Relaxed structures: Al(001) on LiAlO2(100) (γ-LiAlO2 structure)

The metal film is strained to fit the substrate, and the learned potential PET-MAD placed it. DFT then relaxed the substrate's upper half and the film's two nearest planes, with the rest of the film rigid.

The strained film alone (32 Al atoms), relaxed in r2SCAN+rVV10:
32
Lattice="0 6.233 0 -10.2854 0 0 0 0 28.1638" pbc="T T F"
Al -0.466 0.485 16.529
Al -1.765 2.814 16.535
Al -9.46 4.377 16.543
Al -3.052 5.158 16.538
Al -4.336 1.241 16.582
Al -8.19 2.032 16.607
Al -5.627 3.572 16.554
Al -6.941 5.905 16.564
Al -8.861 0.072 18.599
Al -2.403 0.859 18.581
Al -6.273 1.628 18.612
Al -10.13 2.425 18.595
Al -3.69 3.193 18.583
Al -7.559 3.973 18.594
Al -1.123 4.76 18.575
Al -4.986 5.517 18.59
Al -0.482 0.466 20.593
Al -4.339 1.245 20.593
Al -8.196 2.024 20.593
Al -1.768 2.804 20.593
Al -5.625 3.583 20.593
Al -9.482 4.362 20.593
Al -3.054 5.141 20.593
Al -6.911 5.92 20.593
Al -8.839 0.077 22.588
Al -2.411 0.856 22.588
Al -6.268 1.635 22.588
Al -10.125 2.414 22.588
Al -3.697 3.193 22.588
Al -7.554 3.972 22.588
Al -1.125 4.751 22.588
Al -4.982 5.531 22.588

The substrate's slab alone (16 Al, 16 Li and 32 O atoms), relaxed in r2SCAN+rVV10:
64
Lattice="0 6.233 0 -10.2854 0 0 0 0 28.1638" pbc="T T F"
O -6.729 4.711 5.5
O -1.586 4.711 5.5
Li -8.514 4.626 5.553
Li -3.371 4.626 5.553
O -6.823 1.395 5.662
O -1.681 1.395 5.662
Al -8.494 1.472 5.855
Al -3.351 1.472 5.855
O -9.425 0.061 5.994
O -4.282 0.061 5.994
Li -6.071 3.12 5.992
Li -0.928 3.12 5.992
Al -6.055 6.111 6.153
Al -0.912 6.111 6.153
O -9.229 2.955 6.252
O -4.086 2.955 6.252
Al -9.43 3.137 8.02
Al -4.287 3.137 8.02
O -6.168 6.112 7.959
O -1.026 6.112 7.959
Li -9.396 6.19 8.099
Li -4.254 6.19 8.099
O -6.012 3.225 8.186
O -0.87 3.225 8.186
O -8.567 4.545 8.563
O -3.424 4.545 8.563
Li -6.755 1.558 8.671
Li -1.613 1.558 8.671
Al -6.813 4.675 8.729
Al -1.671 4.675 8.729
O -8.781 1.688 8.777
O -3.639 1.688 8.777
Al -8.601 1.617 10.54
Al -3.458 1.617 10.54
O -6.662 4.834 10.494
O -1.52 4.834 10.494
Li -8.64 4.664 10.612
Li -3.498 4.664 10.612
O -6.861 1.443 10.676
O -1.718 1.443 10.676
O -9.398 0.153 11.213
O -4.256 0.153 11.213
Al -6.081 0.025 11.303
Al -0.938 0.025 11.303
O -9.235 3.038 11.291
O -4.092 3.038 11.291
Li -6.136 3.142 11.355
Li -0.993 3.142 11.355
Al -9.37 0.026 13.132
Al -4.228 0.026 13.132
Al -9.405 3.12 13.096
Al -4.263 3.12 13.096
O -6.007 6.217 13.07
O -0.865 6.217 13.07
O -5.974 3.128 13.274
O -0.831 3.128 13.274
O -8.697 4.705 13.525
O -3.554 4.705 13.525
O -8.703 1.555 13.625
O -3.56 1.555 13.625
Li -6.831 1.608 13.717
Li -1.688 1.608 13.717
Li -6.84 4.633 13.723
Li -1.697 4.633 13.723

The strained film alone (32 Al atoms), relaxed in r2SCAN+rVV10:
32
Lattice="0 6.233 0 -10.2854 0 0 0 0 28.1638" pbc="T T F"
Al -0.434 0.278 15.773
Al -4.291 1.057 15.773
Al -8.148 1.836 15.773
Al -1.72 2.615 15.773
Al -5.577 3.394 15.773
Al -9.434 4.173 15.773
Al -3.005 4.952 15.773
Al -6.862 5.732 15.773
Al -2.363 0.667 17.809
Al -6.22 1.446 17.809
Al -10.077 2.226 17.809
Al -3.648 3.005 17.809
Al -7.505 3.784 17.809
Al -1.077 4.563 17.809
Al -4.934 5.342 17.809
Al -8.791 6.121 17.809
Al -0.432 0.275 19.813
Al -4.289 1.054 19.813
Al -8.146 1.833 19.813
Al -1.718 2.612 19.813
Al -5.575 3.391 19.813
Al -9.432 4.171 19.813
Al -3.003 4.95 19.813
Al -6.86 5.729 19.813
Al -2.361 0.665 21.808
Al -6.218 1.444 21.808
Al -10.075 2.223 21.808
Al -3.646 3.002 21.808
Al -7.503 3.781 21.808
Al -1.075 4.56 21.808
Al -4.932 5.339 21.808
Al -8.789 6.119 21.808
